Relaxed structures from a DFT study of these cases:
- an O vacancy with added 2 H near the interface of amorphous Al2O3 on amorphous InGaZn4O7
- an O vacancy near the interface of amorphous Al2O3 on amorphous InGaZn4O7

They can include metastable forms and reference structures, such as a clean host or a free molecule. Learned potentials proposed many of the starting structures, and made any amorphous part.

A periodic cell (Al52Ga11H2In11O154Zn44, charge +2), relaxed in r2SCAN:
274
Lattice="11 0 0 0 11 0 0 0 25.5228" pbc="T T T"
Al 3.628 1.355 0.038
Zn 3.551 4.371 0.051
Zn 0.562 1.327 0.204
O 5.503 3.871 0.176
O 8.579 7.759 0.186
Al 10.691 4.564 0.349
Zn 2.26 6.969 0.387
Zn 10.531 7.896 0.444
Zn 5.104 8.642 0.4
Ga 6.653 0.5 0.52
O 7.017 9.731 0.59
In 7.584 5.824 0.678
O 3.22 8.845 0.791
Zn 8.627 2.306 1.418
O 2.994 5.586 1.438
O 6.03 7.199 1.439
O 3.942 1.879 1.701
O 10.429 1.55 1.832
O 6.881 1.361 2.129
O 7.765 3.982 2.06
O 10.854 4.452 2.143
O 0.887 7.591 2.09
In 7.756 8.454 2.133
In 5.714 3.185 2.262
Zn 4.475 6.506 2.362
Zn 1.355 5.68 2.57
O 8.71 6.598 2.582
Zn 2.372 8.893 2.615
Zn 10.699 10.889 2.785
Ga 3.057 0.945 3.043
O 9.548 9.351 2.982
O 1.669 10.674 3.036
Zn 0.333 2.759 3.172
O 4.881 4.864 3.305
Zn 10.481 7.652 3.5
In 8.949 4.797 3.635
O 3.813 7.903 3.593
O 6.966 9.585 3.67
O 2.155 2.402 3.832
O 4.402 10.971 3.823
Zn 6.319 0.608 3.851
O 5.48 2.498 4.383
O 1.958 5.436 4.441
Zn 5.266 8.951 4.429
In 3.455 3.821 4.617
Ga 8.66 10.003 4.627
O 10.203 3.348 4.72
O 10.3 0.16 4.807
Zn 5.747 5.733 4.815
O 0.949 8.384 4.819
O 9.956 6.306 5.038
Zn 2.619 7.28 5.017
Zn 1.082 10.339 5.106
O 7.563 4.979 5.266
O 7.68 0.436 5.371
O 6.364 7.368 5.537
Zn 4.306 0.514 5.7
In 0.384 4.812 5.734
Zn 9.422 1.547 5.929
Ga 8.137 6.838 5.883
O 8.921 8.638 5.855
O 4.633 4.65 6.075
O 2.446 0.228 6.184
In 6.451 3.221 6.17
O 5.081 9.75 6.206
In 10.797 7.987 6.551
O 1.795 3.544 6.703
O 3.292 7.727 6.762
Zn 1.454 1.626 6.926
Zn 6.654 10.777 6.912
O 5.396 1.451 7.052
O 8.202 2.449 7.171
Zn 5.363 8.113 7.195
O 0.568 6.177 7.399
Zn 2.825 9.576 7.406
O 0.796 9.476 7.529
O 10.711 1.435 7.66
O 8.636 6.788 7.714
Zn 4.644 5.077 7.948
Zn 2.404 6.719 8.085
O 6.21 4.011 8.209
O 6.792 9.588 8.431
O 5.527 6.735 8.523
Zn 4.201 1.227 8.559
Zn 9.693 2.834 8.552
Ga 1.916 3.78 8.552
Zn 0.077 10.802 8.708
Zn 6.98 2.326 8.777
Zn 7.239 5.616 8.793
Zn 10.138 5.684 8.779
O 3.843 10.334 8.921
O 2.532 2.108 9.03
O 3.073 5.099 9.116
In 8.373 8.431 9.128
O 8.727 4.448 9.314
O 0.328 4.052 9.4
O 2.312 7.846 9.62
O 9.515 10.093 9.731
O 5.656 1.428 9.927
O 10.212 7.199 10.047
Zn 5.673 10.222 9.994
O 8.568 2.041 10.141
O 7.477 7.061 10.446
Zn 5.508 7.276 10.368
O 1.111 10.861 10.434
Ga 0.913 7.305 10.573
In 2.86 9.611 10.669
Ga 8.522 0.322 10.767
Ga 8.406 3.737 11.045
In 2.123 1.655 11.07
Zn 3.46 5.139 11.119
O 4.735 8.829 11.216
O 7.083 10.412 11.325
Ga 5.419 2.454 11.408
O 6.612 3.879 11.41
Zn 0.342 4.411 11.362
Zn 10.704 9.841 11.503
O 3.734 3.251 11.667
O 9.562 4.984 11.84
O 1.606 5.903 11.775
Zn 8.891 6.915 11.797
O 3.494 0.301 11.851
O 4.879 6.156 11.939
O 1.113 8.491 12.02
O 0.628 2.655 12.111
O 9.646 0.325 12.239
O 9.291 8.67 12.63
Zn 6.398 5.316 12.764
Ga 10.144 1.869 13.032
Zn 4.772 7.886 12.958
Zn 7.603 9.633 12.98
O 5.652 1.616 13.145
O 8.553 2.854 13.113
Al 1.57 7.111 13.139
Al 4.107 0.607 13.458
O 7.959 6.177 13.644
Zn 4.083 3.471 13.803
Zn 9.367 4.84 13.831
O 3.032 7.719 13.812
O 6.324 8.358 14.103
Zn 10.498 8.871 14.079
O 3.11 1.798 14.176
Ga 7.044 2.456 14.159
Zn 1.463 2.795 14.219
O 6.055 4.087 14.319
H 2.895 4.458 14.341
O 0.283 7.049 14.304
O 4.201 10.096 14.431
O 0.08 1.393 14.47
O 10.971 4.119 14.452
O 7.191 10.676 14.613
O 1.193 9.776 14.776
Al 7.534 7.313 14.966
Al 2.807 9.029 14.967
Al 5.775 9.811 15.294
Al 0.368 0.135 15.575
O 9.062 7.992 15.733
O 7.824 1.941 15.796
O 9.72 10.478 15.882
Al 8.116 0.232 15.97
Al 5.856 4.778 16.042
O 4.216 5.661 16.049
Al 10.793 6.879 15.983
Al 0.005 4.163 16.205
O 6.739 6.407 16.23
O 1.686 3.21 16.281
O 4.698 3.212 16.275
O 9.675 5.56 16.317
Al 3.192 4.195 16.368
O 5.381 0.174 16.604
O 1.098 5.7 16.598
O 3.06 8.342 16.56
O 6.342 8.897 16.709
O 7.306 4.172 16.983
Al 9.67 9.108 17.019
O 0.865 0.562 17.122
O 0.235 8.266 17.067
Al 4.928 1.758 17.236
O 10.022 3.129 17.212
Al 8.042 2.628 17.504
Al 8.43 5.388 17.539
Al 3.571 6.49 17.512
Al 1.641 1.992 17.59
H 1.227 5.795 17.561
O 7.804 10.921 17.702
Al 6.409 7.493 17.832
Al 1.843 8.641 17.845
O 3.319 1.514 17.972
Al 6.13 10.247 18.017
O 3.106 4.732 18.055
O 6.284 2.301 18.286
O 5.041 6.569 18.491
O 7.773 6.653 18.58
O 2.365 7.165 18.614
O 9.505 9.458 18.726
O 2.234 10.021 18.83
O 8.927 1.896 18.939
O 1.158 2.955 18.978
Al 10.263 3.147 19.067
O 9.126 4.596 19.068
O 5.996 8.827 19.105
O 5.13 0.15 19.346
Al 9.001 0.165 19.259
Al 3.361 0.307 19.273
Al 2.553 4.163 19.642
Al 5.817 3.093 19.768
O 6.482 4.705 20.073
O 1.113 5.324 20.056
Al 5.206 5.919 20.139
O 0.744 8.419 20.133
Al 10.017 8.499 20.094
O 4.016 3.088 20.151
Al 8.189 5.643 20.176
O 10.701 0.277 20.284
Al 2.014 6.973 20.358
Al 1.193 10.152 20.443
O 9.367 6.982 20.486
Al 5.057 8.634 20.6
O 7.8 10.855 20.557
O 3.57 5.568 20.656
O 2.48 0.396 20.801
Al 6.144 0.343 20.906
O 10.502 3.076 20.921
O 3.322 8.319 20.974
O 5.99 2.074 21.197
O 5.874 7.153 21.217
Al 0.523 4.418 21.428
Al 10.748 1.479 21.664
O 9.53 9.19 21.657
O 5.32 9.977 21.675
Al 4.352 2.605 21.883
O 2.15 3.805 21.993
O 8.363 5.556 22.04
O 1.827 6.649 22.152
Al 9.037 7.298 22.217
Al 8.44 10.503 22.241
O 0.975 10.051 22.373
O 9.251 1.155 22.533
Al 3.281 5.333 22.531
Al 2.369 0.314 22.593
O 3.996 1.128 22.774
O 4.719 4.085 22.828
Al 2.978 8.071 22.765
O 1.089 1.628 22.904
O 6.859 0.314 22.996
O 10.766 4.83 22.98
O 7.643 7.94 23.03
Al 5.983 7.22 23.119
O 4.215 6.825 23.168
O 10.444 7.5 23.299
O 7.545 3.384 23.413
Al 8.94 4.589 23.362
Al 10.636 9.313 23.401
Al 5.085 10.548 23.408
O 3.273 9.838 23.497
Al 7.906 1.668 23.561
Al 0.821 6.357 23.682
Al 1.645 3.26 23.752
O 8.987 9.959 23.908
Al 6.039 4.219 24.027
O 2.272 5.075 24.084
O 5.761 8.865 24.112
O 6.542 5.879 24.235
O 1.948 7.859 24.245
Al 7.722 8.898 24.571
O 3.033 2.728 24.724
Al 2.135 9.568 25.024
O 5.059 0.411 25.095
O 0.403 3.149 25.096
O 9.077 4.727 25.142
O 0.312 9.539 25.111
O 8.023 1.475 25.285
O 0.353 6.134 25.445
O 2.185 0.324 25.498

A periodic cell (Al52Ga11H2In11O154Zn44, charge +2), relaxed in r2SCAN:
274
Lattice="11 0 0 0 11 0 0 0 25.5228" pbc="T T T"
Al 3.627 1.354 0.022
Zn 3.519 4.358 0.042
Zn 0.568 1.336 0.226
O 5.482 3.874 0.18
O 8.577 7.747 0.182
Al 10.698 4.559 0.34
Zn 2.237 7.001 0.429
Zn 10.526 7.881 0.444
Zn 5.102 8.633 0.404
Ga 6.651 0.497 0.526
O 7.024 9.728 0.586
In 7.582 5.819 0.698
O 3.218 8.853 0.804
Zn 8.616 2.317 1.427
O 2.988 5.582 1.424
O 6.022 7.195 1.447
O 3.917 1.892 1.682
O 10.424 1.559 1.837
O 6.863 1.374 2.127
O 7.748 3.988 2.077
O 10.859 4.455 2.131
O 0.883 7.592 2.087
In 7.753 8.456 2.139
In 5.685 3.195 2.28
Zn 4.458 6.509 2.376
Zn 1.354 5.677 2.585
O 8.714 6.602 2.579
Zn 2.362 8.905 2.651
Zn 10.7 10.902 2.815
Ga 3.04 0.96 3.04
O 9.538 9.359 2.991
O 1.661 10.688 3.034
Zn 0.33 2.777 3.181
O 4.869 4.878 3.331
Zn 10.49 7.672 3.522
O 3.793 7.896 3.623
In 8.938 4.816 3.653
O 6.948 9.577 3.677
Zn 6.317 0.608 3.843
O 2.156 2.431 3.821
O 4.399 10.981 3.795
O 5.45 2.5 4.402
Zn 5.239 8.972 4.444
O 1.943 5.46 4.454
Ga 8.648 10.008 4.638
O 10.197 3.376 4.72
In 3.429 3.848 4.665
O 10.28 0.169 4.816
Zn 5.732 5.773 4.836
O 0.942 8.386 4.83
O 9.95 6.324 5.06
Zn 2.615 7.289 5.084
Zn 1.044 10.339 5.193
O 7.553 5.021 5.28
O 7.656 0.439 5.366
O 6.353 7.4 5.585
Zn 4.306 0.595 5.656
In 0.372 4.838 5.763
Zn 9.417 1.583 5.919
Ga 8.129 6.861 5.928
O 8.916 8.655 5.871
O 4.641 4.677 6.099
O 2.454 0.289 6.163
In 6.44 3.259 6.183
O 4.982 9.776 6.213
In 10.784 7.968 6.583
O 1.823 3.599 6.688
O 3.264 7.706 6.847
Zn 6.603 10.805 6.894
Zn 1.502 1.679 6.977
O 5.392 1.477 7.052
O 8.189 2.479 7.153
Zn 5.35 8.148 7.236
Zn 2.905 9.629 7.344
O 0.572 6.181 7.452
O 0.835 9.499 7.454
O 10.708 1.51 7.602
O 8.698 6.842 7.756
Zn 4.669 5.148 7.971
O 6.232 4.051 8.225
Zn 2.334 6.831 8.257
O 6.702 9.615 8.406
Zn 9.684 2.876 8.543
Ga 1.959 3.85 8.54
Zn 4.215 1.204 8.561
O 5.578 6.776 8.563
Zn 0.063 10.841 8.585
Zn 6.967 2.35 8.777
Zn 7.286 5.622 8.848
O 2.569 2.15 8.943
Zn 10.237 5.734 8.944
O 3.828 10.322 8.946
O 3.117 5.125 9.148
In 8.28 8.484 9.095
O 8.791 4.471 9.36
O 0.401 4.025 9.467
O 9.484 10.114 9.605
O 5.654 1.428 9.941
O 2.405 7.665 9.94
Zn 5.634 10.231 10.044
O 8.541 2.043 10.095
O 1.12 10.959 10.245
O 10.442 7.137 10.273
O 7.509 7.077 10.433
Zn 5.505 7.311 10.413
Ga 8.502 0.325 10.718
In 2.806 9.619 10.692
In 2.098 1.696 10.965
Ga 8.415 3.701 11.098
Ga 1.068 7.245 11.092
Zn 3.467 5.173 11.15
O 4.72 8.863 11.271
Zn 10.716 9.885 11.277
O 7.126 10.336 11.293
Ga 5.401 2.49 11.396
O 6.606 3.906 11.396
Zn 0.377 4.389 11.414
O 3.719 3.264 11.672
Zn 8.97 6.952 11.721
O 3.41 0.351 11.855
O 9.582 4.959 11.861
O 4.91 6.16 11.974
O 1.155 8.82 12.04
O 9.689 0.308 12.127
O 1.678 5.752 12.139
O 0.656 2.611 12.169
O 9.325 8.646 12.63
Zn 6.45 5.326 12.776
Ga 10.11 1.826 12.998
O 8.495 2.731 12.984
Zn 4.682 7.868 12.982
Zn 7.672 9.596 12.988
O 5.62 1.63 13.133
Al 4.069 0.64 13.436
O 7.962 6.196 13.672
Zn 10.932 8.727 13.664
Zn 4.146 3.476 13.831
Zn 9.605 5.227 13.804
O 2.967 7.582 13.935
Al 1.874 6.178 13.994
Ga 7.055 2.449 14.122
H 2.917 4.626 14.114
O 6.277 8.356 14.096
Zn 1.422 2.645 14.185
O 0.175 6.862 14.233
O 3.145 1.857 14.25
O 6.044 4.078 14.348
O 10.916 4.049 14.421
O 4.161 10.095 14.366
O 10.974 1.357 14.5
O 7.185 10.649 14.601
O 1.196 9.761 14.781
Al 2.79 9.033 14.916
Al 7.487 7.325 14.971
Al 5.738 9.817 15.243
Al 0.296 0.064 15.575
O 7.782 1.912 15.77
O 1.718 5.834 15.872
O 8.898 7.867 15.899
Al 8.096 0.196 15.972
Al 0.159 6.759 16.013
O 9.683 10.432 15.96
Al 5.851 4.808 16.075
O 4.236 5.745 16.111
Al 10.894 3.925 16.152
O 6.667 6.434 16.228
O 1.596 3.249 16.298
O 4.531 3.367 16.312
Al 2.988 4.455 16.353
O 5.328 0.237 16.553
O 3.088 8.501 16.588
O 10.119 5.509 16.651
O 6.154 8.908 16.711
O 7.416 4.222 16.929
O 0.297 8.222 17.025
Al 9.67 8.982 16.972
O 0.907 0.558 17.062
Al 4.85 1.835 17.144
O 9.906 2.986 17.209
Al 3.686 6.916 17.31
Al 8.002 2.603 17.471
Al 1.632 1.99 17.596
Al 8.591 5.369 17.584
O 7.729 10.929 17.706
Al 6.471 7.5 17.814
Al 1.798 8.685 17.914
O 3.308 1.562 17.991
Al 6.058 10.267 17.981
O 6.221 2.367 18.194
O 2.837 4.671 18.161
H 2.122 5.332 18.254
O 5.026 6.634 18.46
O 2.414 7.156 18.539
O 7.807 6.613 18.57
O 9.503 9.423 18.679
O 2.251 10.071 18.842
O 8.822 1.87 18.985
O 1.079 2.866 19.023
Al 10.199 3.06 19.103
O 9.142 4.552 19.121
O 6.065 8.846 19.11
Al 8.946 0.119 19.216
Al 3.371 0.357 19.289
O 5.128 0.155 19.351
Al 5.83 3.071 19.737
Al 2.499 4.025 19.885
O 6.456 4.699 20.034
O 1.089 5.341 20.039
O 0.77 8.433 20.017
Al 5.191 5.927 20.086
Al 10.025 8.483 20.061
O 4.036 3.028 20.186
Al 8.178 5.631 20.179
O 10.694 0.277 20.268
Al 2.047 6.959 20.315
Al 1.191 10.179 20.432
O 9.397 6.957 20.482
O 3.572 5.539 20.637
Al 5.093 8.622 20.576
O 7.811 10.797 20.564
O 2.483 0.418 20.811
Al 6.166 0.303 20.896
O 3.348 8.294 20.933
O 10.444 3.073 20.953
O 6.062 2.05 21.162
O 5.887 7.128 21.189
Al 0.414 4.471 21.4
O 9.564 9.168 21.639
Al 10.742 1.47 21.657
O 5.332 9.95 21.674
Al 4.466 2.556 21.899
O 2.086 3.822 21.862
O 8.348 5.554 22.034
O 1.832 6.668 22.119
Al 9.051 7.298 22.205
Al 8.459 10.476 22.237
O 0.991 10.033 22.351
O 9.26 1.13 22.541
Al 3.291 5.333 22.502
Al 2.386 0.307 22.594
Al 2.989 8.063 22.741
O 4.038 1.1 22.766
O 4.721 4.064 22.818
O 1.104 1.627 22.878
O 6.869 0.294 22.998
O 10.738 4.847 22.982
O 7.649 7.944 23.007
O 4.227 6.808 23.138
Al 5.997 7.204 23.1
O 10.456 7.49 23.292
O 7.534 3.369 23.419
Al 8.91 4.596 23.374
Al 10.654 9.297 23.394
Al 5.103 10.524 23.409
O 3.283 9.823 23.483
Al 7.915 1.65 23.566
Al 1.636 3.244 23.709
Al 0.839 6.355 23.672
O 9.003 9.934 23.899
Al 6.032 4.214 24.041
O 2.26 5.034 24.009
O 5.768 8.842 24.115
O 6.559 5.869 24.225
O 1.979 7.834 24.239
Al 7.726 8.886 24.567
O 3.038 2.72 24.677
Al 2.146 9.557 25.017
O 5.059 0.399 25.095
O 0.409 3.146 25.074
O 0.329 9.511 25.098
O 9.073 4.72 25.152
O 8.027 1.466 25.29
O 0.37 6.124 25.431
O 2.181 0.326 25.454

A periodic cell (Al52Ga11H2In11O154Zn44), relaxed in r2SCAN:
274
Lattice="11 0 0 0 11 0 0 0 25.5228" pbc="T T T"
Zn 3.509 4.346 0.057
Zn 0.558 1.329 0.235
O 5.465 3.854 0.158
O 8.57 7.737 0.166
Al 10.687 4.549 0.338
Zn 5.087 8.623 0.415
Ga 6.633 0.485 0.528
Zn 2.204 7.011 0.46
Zn 10.507 7.866 0.495
O 7.018 9.719 0.58
In 7.567 5.795 0.712
O 3.202 8.865 0.796
Zn 8.6 2.3 1.444
O 2.977 5.576 1.417
O 5.998 7.187 1.43
O 3.898 1.875 1.652
O 10.406 1.535 1.808
O 6.841 1.365 2.12
O 7.712 3.966 2.061
O 10.854 4.438 2.117
O 0.881 7.577 2.079
In 7.743 8.431 2.144
In 5.653 3.18 2.295
Zn 4.451 6.488 2.393
O 8.671 6.56 2.532
Zn 1.349 5.644 2.609
Zn 2.364 8.896 2.676
Zn 10.709 10.883 2.801
Ga 3.038 0.955 3.04
O 9.544 9.328 2.969
O 1.665 10.684 2.975
Zn 0.315 2.756 3.178
O 4.854 4.858 3.345
Zn 10.518 7.673 3.547
In 8.92 4.795 3.644
O 3.795 7.887 3.624
O 6.956 9.572 3.67
Zn 6.33 0.585 3.834
O 2.146 2.423 3.803
O 4.408 10.957 3.757
O 5.406 2.46 4.433
Zn 5.224 8.995 4.439
O 1.925 5.467 4.472
Ga 8.666 10.011 4.626
O 10.165 3.343 4.704
In 3.395 3.845 4.72
O 10.296 0.16 4.787
Zn 5.727 5.792 4.834
O 0.972 8.408 4.821
O 9.933 6.348 5.024
Zn 2.621 7.273 5.103
Zn 1.061 10.361 5.213
O 7.671 0.445 5.344
O 7.546 5.029 5.274
Zn 4.359 0.677 5.616
O 6.364 7.425 5.57
Zn 9.428 1.62 5.85
In 0.337 4.832 5.788
Ga 8.148 6.887 5.9
O 8.93 8.686 5.885
O 2.508 0.33 6.12
O 4.666 4.695 6.108
In 6.45 3.286 6.171
O 4.99 9.817 6.211
In 10.811 8.014 6.587
O 1.882 3.617 6.677
Zn 1.515 1.706 6.917
O 3.304 7.726 6.851
Zn 6.633 10.807 6.886
O 5.444 1.487 7.092
O 8.192 2.471 7.129
Zn 5.372 8.157 7.218
Zn 2.971 9.67 7.294
O 0.886 9.56 7.42
O 0.601 6.233 7.457
O 10.731 1.518 7.56
O 8.691 6.853 7.738
Zn 4.678 5.146 7.981
O 6.241 4.047 8.252
Zn 2.362 6.859 8.261
Zn 9.697 2.904 8.445
O 6.72 9.619 8.411
Ga 1.975 3.861 8.537
Zn 4.209 1.213 8.551
O 5.59 6.788 8.564
Zn 0.081 10.87 8.566
Zn 6.939 2.289 8.707
Zn 7.294 5.658 8.753
Zn 10.29 5.771 8.92
O 2.59 2.169 8.972
O 3.841 10.331 8.953
In 8.305 8.48 9.089
O 8.819 4.517 9.24
O 3.13 5.139 9.163
O 0.423 4.037 9.482
O 9.498 10.131 9.611
O 5.657 1.419 9.948
O 2.419 7.671 9.965
Zn 5.645 10.231 10.03
O 8.559 2.068 10.063
O 10.452 7.12 10.322
O 1.114 10.971 10.251
Zn 5.545 7.322 10.416
O 7.537 7.082 10.459
Ga 8.497 0.347 10.685
In 2.815 9.634 10.686
Ga 8.412 3.773 10.908
In 2.083 1.709 10.964
Zn 3.473 5.19 11.136
Ga 1.084 7.254 11.119
O 4.734 8.87 11.278
Zn 10.713 9.9 11.268
O 7.119 10.385 11.305
Ga 5.427 2.475 11.4
O 6.66 3.864 11.441
Zn 0.396 4.404 11.419
O 3.766 3.287 11.715
O 9.564 4.903 11.822
Zn 8.991 6.93 11.773
O 3.389 0.364 11.881
O 4.923 6.159 11.974
O 1.161 8.847 12.044
O 9.65 0.324 12.134
O 0.654 2.619 12.203
O 1.696 5.758 12.172
O 9.319 8.649 12.665
Zn 6.437 5.306 12.771
Ga 10.104 1.818 13.009
Zn 4.7 7.868 12.974
Zn 7.68 9.62 12.976
O 5.635 1.603 13.147
O 8.549 2.816 13.217
Al 4.066 0.648 13.451
O 7.969 6.121 13.684
Zn 10.946 8.768 13.662
Zn 4.117 3.504 13.774
Zn 9.331 4.758 13.759
Al 1.866 6.202 14.011
O 3.004 7.579 13.95
O 6.309 8.345 14.099
Ga 7.019 2.419 14.178
Zn 1.422 2.654 14.19
H 2.913 4.621 14.188
O 3.159 1.871 14.282
O 0.254 6.967 14.266
O 6.018 4.062 14.366
O 10.959 4.12 14.445
O 4.176 10.097 14.375
O 10.975 1.368 14.519
O 7.193 10.65 14.62
O 1.224 9.8 14.794
Al 2.8 9.034 14.913
Al 7.52 7.294 14.953
Al 5.751 9.799 15.238
Al 0.301 0.078 15.591
O 7.749 1.892 15.835
O 1.716 5.833 15.91
O 8.897 7.869 15.915
Al 8.089 0.185 16.004
Al 0.149 6.782 16.001
O 9.687 10.442 15.98
Al 5.845 4.807 16.078
O 4.24 5.751 16.107
Al 10.932 3.982 16.173
O 6.678 6.432 16.224
O 1.611 3.249 16.31
Al 3.001 4.452 16.341
O 4.548 3.379 16.374
O 5.331 0.238 16.572
O 3.089 8.499 16.589
O 10.129 5.542 16.691
O 6.122 8.9 16.718
O 7.42 4.228 16.929
O 0.298 8.238 17.035
Al 9.672 8.985 16.98
O 0.897 0.566 17.088
Al 4.862 1.834 17.17
O 9.924 3.023 17.205
Al 3.661 6.899 17.31
Al 8.01 2.622 17.486
Al 1.642 1.994 17.601
Al 8.59 5.38 17.585
O 7.724 10.882 17.729
Al 6.457 7.491 17.804
Al 1.806 8.697 17.899
O 3.311 1.552 18.005
Al 6.043 10.254 17.99
O 6.239 2.361 18.223
O 2.834 4.686 18.158
H 2.086 5.309 18.239
O 5.015 6.622 18.454
O 2.408 7.174 18.548
O 7.791 6.61 18.578
O 9.513 9.415 18.69
O 2.24 10.069 18.854
O 8.849 1.852 18.959
O 1.088 2.873 19.026
Al 10.207 3.063 19.092
O 9.118 4.539 19.124
O 6.052 8.832 19.113
Al 8.944 0.105 19.218
Al 3.364 0.35 19.307
O 5.122 0.147 19.368
Al 5.821 3.071 19.752
Al 2.498 4.034 19.886
O 6.446 4.697 20.038
O 1.078 5.346 20.031
Al 5.183 5.926 20.083
O 0.766 8.429 20.053
Al 10.026 8.473 20.068
O 4.028 3.025 20.185
Al 8.164 5.627 20.181
O 10.69 0.273 20.275
Al 2.038 6.965 20.317
O 9.395 6.945 20.478
Al 1.182 10.174 20.452
O 3.565 5.537 20.631
Al 5.087 8.615 20.58
O 7.807 10.803 20.564
O 2.477 0.403 20.83
Al 6.164 0.301 20.92
O 10.438 3.072 20.94
O 3.345 8.287 20.935
O 6.049 2.049 21.172
O 5.882 7.121 21.187
Al 0.407 4.472 21.393
O 9.545 9.162 21.631
Al 10.733 1.473 21.656
O 5.329 9.937 21.677
O 2.079 3.824 21.844
Al 4.448 2.55 21.904
O 8.334 5.554 22.029
O 1.828 6.662 22.116
Al 9.042 7.295 22.203
Al 8.456 10.473 22.237
O 0.968 10.041 22.372
O 9.25 1.131 22.539
Al 3.281 5.327 22.501
Al 2.369 0.305 22.624
Al 2.987 8.05 22.745
O 4.03 1.09 22.765
O 4.713 4.063 22.802
O 1.094 1.64 22.859
O 6.86 0.29 22.978
O 10.723 4.846 22.966
O 7.64 7.944 23.001
O 4.223 6.796 23.131
Al 5.992 7.196 23.105
O 10.453 7.486 23.275
O 7.522 3.363 23.401
Al 8.895 4.595 23.373
Al 10.645 9.287 23.418
Al 5.092 10.501 23.411
O 3.28 9.8 23.465
Al 7.902 1.647 23.566
Al 1.625 3.247 23.709
Al 0.832 6.352 23.675
O 8.994 9.931 23.896
Al 6.019 4.207 24.036
O 2.244 5.028 23.996
O 5.757 8.829 24.113
O 6.557 5.857 24.208
O 1.975 7.821 24.237
Al 7.72 8.877 24.573
O 3.04 2.724 24.651
Al 2.133 9.543 25.012
O 5.048 0.383 25.079
O 0.404 3.143 25.06
O 9.064 4.709 25.14
O 0.318 9.487 25.109
O 2.165 0.333 25.341
O 8.002 1.459 25.283
O 0.352 6.117 25.42
Al 3.617 1.349 25.517
